Relaxed surfaces of Fe13Pt3 (Pm-3m)

Miller indices refer to the conventional cell with roughly a = 5.9 Å. A slab's termination, or an adsorbate's site, needn't be the most stable one. Unless it was free, the lattice is the bulk crystal's, which may come from another functional.

A (100) slab (26 Fe and 6 Pt atoms, net moment 79.6 μB), relaxed in r2SCAN with the first 16 atoms held:
32
Lattice="5.8744 0 0 0 5.8744 0 0 0 24.4705" pbc="T T F"
Fe 1.439 1.439 9.988
Fe 4.435 1.439 9.988
Fe 1.439 4.435 9.988
Fe 4.435 4.435 9.988
Fe 0 0 11.486
Pt 2.937 0 11.486
Pt 0 2.937 11.486
Fe 2.937 2.937 11.486
Fe 1.439 1.439 12.984
Fe 4.435 1.439 12.984
Fe 1.439 4.435 12.984
Fe 4.435 4.435 12.984
Fe 0 0 14.423
Fe 2.937 0 14.423
Fe 0 2.937 14.423
Pt 2.937 2.937 14.423
Fe 1.359 1.359 7.186
Fe 4.515 1.359 7.186
Fe 1.359 4.515 7.186
Fe 4.515 4.515 7.186
Fe 2.937 0 8.536
Fe 0 2.937 8.536
Pt 2.937 2.937 8.473
Fe 0 0 8.582
Fe 1.419 1.419 15.892
Fe 4.455 1.419 15.892
Fe 1.419 4.455 15.892
Fe 4.455 4.455 15.892
Fe 2.937 2.937 17.231
Pt 2.937 0 17.301
Pt 0 2.937 17.301
Fe 0 0 17.376

A (111) slab (52 Fe and 12 Pt atoms, net moment 157.2 μB), relaxed in r2SCAN with the first 24 atoms held:
64
Lattice="8.3076 0 0 4.1538 7.1946 0 0 0 26.9897" pbc="T T F"
Fe 4.154 2.398 11.298
Fe 8.308 2.35 11.367
Fe 6.189 6.02 11.367
Fe 10.426 6.02 11.367
Fe 0 0 12.197
Pt 4.154 0 12.197
Pt 2.077 3.597 12.197
Pt 6.231 3.597 12.197
Fe 2.035 1.175 13.028
Fe 6.273 1.175 13.028
Fe 4.154 4.845 13.028
Fe 8.308 4.796 13.097
Fe 4.154 2.398 13.893
Fe 8.308 2.398 13.893
Fe 6.231 5.996 13.893
Fe 10.385 5.996 13.893
Fe 0 0 14.69
Fe 6.273 3.622 14.758
Fe 10.343 3.622 14.758
Fe 8.308 7.146 14.758
Pt 2.077 1.199 15.589
Pt 6.231 1.199 15.589
Pt 4.154 4.796 15.589
Fe 8.308 4.796 15.589
Fe 4.154 0.036 7.349
Fe 2.108 3.579 7.349
Fe 6.2 3.579 7.349
Fe 0 0 7.434
Fe 2.133 1.232 8.1
Fe 6.174 1.232 8.1
Fe 4.154 4.731 8.1
Fe 8.308 4.796 8.088
Fe 4.154 2.398 8.728
Pt 8.308 2.381 8.67
Pt 6.215 6.004 8.67
Pt 10.4 6.004 8.67
Fe 4.154 0.029 9.667
Fe 2.102 3.583 9.667
Fe 6.205 3.583 9.667
Fe 0 0 9.775
Fe 2.082 1.202 10.52
Fe 6.225 1.202 10.52
Fe 4.154 4.79 10.52
Fe 8.308 4.796 10.517
Fe 8.308 2.449 16.393
Fe 6.275 5.97 16.393
Fe 10.34 5.97 16.393
Fe 4.154 2.398 16.466
Fe 0 0 17.282
Fe 6.234 3.599 17.281
Fe 10.382 3.599 17.281
Fe 8.308 7.191 17.281
Fe 8.308 4.796 18.171
Fe 2.144 1.238 18.258
Fe 6.163 1.238 18.258
Fe 4.154 4.719 18.258
Fe 4.154 2.398 18.874
Pt 8.308 2.394 18.899
Pt 6.227 5.998 18.899
Pt 10.388 5.998 18.899
Fe 0 0 19.678
Fe 4.154 0.046 19.667
Fe 2.116 3.574 19.667
Fe 6.191 3.574 19.667

A (210) slab (52 Fe and 12 Pt atoms, net moment 159.6 μB), relaxed in r2SCAN with the first 24 atoms held:
64
Lattice="5.8744 0 0 0 13.1355 0 0 0 24.0849" pbc="T T F"
Fe 0 0 10.407
Pt 2.937 0 10.407
Pt 0 6.568 10.407
Fe 2.937 6.568 10.407
Fe 1.439 1.984 11.024
Fe 4.435 1.984 11.024
Fe 1.439 8.578 11.077
Fe 4.435 8.578 11.077
Fe 0 3.941 11.721
Pt 2.937 3.941 11.721
Fe 0 10.508 11.721
Fe 2.937 10.508 11.721
Fe 1.439 5.898 12.417
Fe 4.435 5.898 12.417
Fe 1.439 12.439 12.364
Fe 4.435 12.439 12.364
Pt 0 1.314 13.034
Fe 2.937 1.314 13.034
Fe 0 7.881 13.034
Pt 2.937 7.881 13.034
Fe 1.439 3.324 13.704
Fe 4.435 3.324 13.704
Fe 1.439 9.865 13.651
Fe 4.435 9.865 13.651
Fe 1.459 9.907 7.209
Fe 4.416 9.907 7.209
Fe 1.428 3.227 7.296
Fe 4.446 3.227 7.296
Fe 0 5.176 7.841
Pt 2.937 5.189 7.83
Pt 0 11.848 7.849
Fe 2.937 11.78 7.915
Fe 1.442 7.195 8.333
Fe 4.432 7.195 8.333
Fe 1.456 0.722 8.374
Fe 4.418 0.722 8.374
Fe 0 2.612 9.118
Fe 2.937 2.59 9.099
Pt 2.937 9.141 9.071
Fe 0 9.172 9.063
Fe 1.438 4.554 9.752
Fe 4.436 4.554 9.752
Fe 1.431 11.137 9.82
Fe 4.444 11.137 9.82
Fe 2.937 5.249 14.348
Pt 2.937 11.824 14.348
Fe 0 5.268 14.353
Fe 0 11.836 14.362
Fe 1.445 0.692 15.023
Fe 4.429 0.692 15.023
Fe 1.414 7.222 14.968
Fe 4.46 7.222 14.968
Fe 0 2.662 15.664
Pt 2.937 2.683 15.705
Fe 2.937 9.189 15.675
Pt 0 9.256 15.69
Fe 1.392 4.664 16.282
Fe 4.482 4.664 16.282
Fe 1.45 11.245 16.344
Fe 4.424 11.245 16.344
Fe 0 0.095 16.836
Fe 2.937 0.182 16.825
Fe 0 6.846 16.844
Pt 2.937 6.604 16.86

A (221) slab (78 Fe and 18 Pt atoms, net moment 237 μB), relaxed in r2SCAN with the first 36 atoms held:
96
Lattice="8.3076 0 0 4.1538 12.4614 0 0 0 26.0083" pbc="T T F"
Fe 2.035 1.413 11.026
Fe 6.273 1.413 11.026
Fe 4.154 7.657 10.987
Fe 8.308 7.629 11.066
Pt 4.154 2.769 11.506
Fe 8.308 2.769 11.506
Fe 6.231 9 11.506
Fe 10.385 9 11.506
Fe 4.154 10.371 11.946
Fe 2.035 4.126 11.986
Fe 6.273 4.126 11.986
Fe 8.308 10.343 12.025
Fe 4.154 5.538 12.485
Fe 8.308 5.538 12.485
Pt 6.231 11.769 12.485
Pt 10.385 11.769 12.485
Fe 8.308 0.734 12.945
Fe 4.154 0.706 13.024
Fe 6.273 6.951 12.984
Fe 10.343 6.951 12.984
Fe 2.077 2.077 13.464
Fe 6.231 2.077 13.464
Pt 4.154 8.308 13.464
Fe 8.308 8.308 13.464
Fe 8.308 3.448 13.904
Fe 6.273 9.664 13.944
Fe 10.343 9.664 13.944
Fe 4.154 3.42 13.983
Pt 2.077 4.846 14.443
Pt 6.231 4.846 14.443
Fe 4.154 11.077 14.443
Fe 8.308 11.077 14.443
Fe 2.119 0.028 14.943
Fe 6.189 0.028 14.943
Fe 8.308 6.273 14.903
Fe 4.154 6.245 14.982
Fe 2.098 2.926 7.248
Fe 6.21 2.926 7.248
Fe 4.154 4.282 7.688
Pt 8.308 4.269 7.715
Fe 6.194 10.451 7.824
Fe 10.422 10.451 7.824
Fe 2.127 5.6 8.054
Fe 6.18 5.6 8.054
Fe 4.154 11.871 8.136
Fe 8.308 11.877 8.114
Pt 2.084 0.733 8.583
Pt 6.224 0.733 8.583
Fe 4.154 6.948 8.591
Fe 8.308 6.911 8.662
Fe 4.154 2.154 8.898
Fe 8.308 2.106 9.008
Fe 6.195 8.267 9.085
Fe 10.42 8.267 9.085
Fe 4.154 9.673 9.437
Pt 8.308 9.654 9.418
Fe 2.093 3.484 9.548
Fe 6.214 3.484 9.548
Fe 4.154 4.849 10.022
Fe 6.187 11.049 10.047
Fe 10.428 11.049 10.047
Fe 8.308 4.802 10.12
Fe 4.154 0.003 10.52
Fe 8.308 0.011 10.519
Pt 2.079 6.224 10.54
Pt 6.228 6.224 10.54
Fe 4.154 1.388 15.402
Pt 8.308 1.401 15.409
Fe 6.226 7.605 15.422
Fe 10.389 7.605 15.422
Fe 8.308 8.976 15.789
Fe 2.129 2.728 15.867
Fe 6.179 2.728 15.867
Fe 4.154 8.978 15.913
Fe 8.308 4.148 16.393
Fe 4.154 4.155 16.393
Pt 6.247 10.406 16.546
Pt 10.368 10.406 16.546
Fe 8.308 11.886 16.825
Fe 4.154 11.82 16.855
Fe 2.131 5.578 17.004
Fe 6.176 5.578 17.004
Fe 2.079 0.687 17.302
Fe 6.229 0.687 17.302
Fe 4.154 6.945 17.295
Pt 8.308 6.908 17.371
Fe 4.154 1.976 17.806
Fe 6.17 8.168 17.831
Fe 10.445 8.168 17.831
Fe 8.308 1.987 17.912
Fe 8.308 9.574 18.042
Fe 4.154 9.604 18.145
Pt 2.085 3.39 18.233
Pt 6.222 3.39 18.233
Fe 4.154 4.816 18.675
Fe 8.308 4.753 18.713

A (211) slab (65 Fe and 15 Pt atoms, net moment 197.4 μB), relaxed in r2SCAN with the first 32 atoms held:
80
Lattice="8.3076 0 0 0 10.1747 0 0 0 25.0845" pbc="T T F"
Pt 0 0 10.732
Fe 4.154 0 10.732
Fe 4.154 2.492 10.732
Fe 0 2.561 10.683
Fe 0 5.087 10.732
Fe 4.154 5.087 10.732
Fe 4.154 7.682 10.732
Fe 0 7.614 10.78
Fe 2.119 0.831 11.906
Fe 6.189 0.831 11.906
Pt 2.077 3.392 11.931
Pt 6.231 3.392 11.931
Fe 2.077 8.479 11.931
Fe 6.231 8.479 11.931
Fe 2.035 5.952 11.955
Fe 6.273 5.952 11.955
Fe 0 1.696 13.13
Fe 4.154 1.696 13.13
Fe 0 4.291 13.13
Fe 0 6.783 13.13
Pt 4.154 6.783 13.13
Fe 0 9.275 13.13
Fe 4.154 9.344 13.081
Fe 4.154 4.222 13.178
Pt 2.077 0 14.329
Pt 6.231 0 14.329
Fe 2.077 5.087 14.329
Fe 6.231 5.087 14.329
Fe 2.035 7.614 14.305
Fe 6.273 7.614 14.305
Fe 2.119 2.561 14.353
Fe 6.189 2.561 14.353
Fe 2.068 7.463 7.146
Fe 6.239 7.463 7.146
Fe 2.044 2.386 7.249
Fe 6.264 2.386 7.249
Fe 2.023 4.944 7.266
Fe 6.285 4.944 7.266
Pt 2.058 9.994 7.26
Pt 6.25 9.994 7.26
Fe 0 5.952 8.249
Fe 4.154 5.971 8.223
Fe 4.154 0.825 8.3
Fe 0 0.942 8.25
Fe 0 3.418 8.302
Pt 4.154 3.402 8.266
Fe 0 8.494 8.306
Fe 4.154 8.464 8.299
Fe 2.077 1.696 9.539
Fe 6.23 1.696 9.539
Fe 2.03 4.214 9.511
Fe 6.277 4.214 9.511
Pt 2.077 6.774 9.542
Pt 6.23 6.774 9.542
Fe 2.137 9.328 9.598
Fe 6.17 9.328 9.598
Fe 0 5.97 15.429
Fe 4.154 0.955 15.483
Pt 0 3.395 15.5
Fe 4.154 3.398 15.523
Fe 4.154 5.896 15.522
Fe 0 8.499 15.523
Fe 4.154 8.476 15.505
Fe 0 0.842 15.567
Fe 2.046 1.687 16.778
Fe 6.261 1.687 16.778
Fe 2.142 4.16 16.761
Fe 6.166 4.16 16.761
Pt 2.062 6.747 16.795
Pt 6.245 6.747 16.795
Fe 2.041 9.321 16.825
Fe 6.267 9.321 16.825
Fe 0 5.169 17.664
Fe 0 0.133 17.812
Pt 4.154 0.18 17.77
Fe 4.154 2.714 17.826
Fe 4.154 5.216 17.782
Fe 0 7.836 17.808
Fe 4.154 7.799 17.799
Fe 0 2.702 17.901
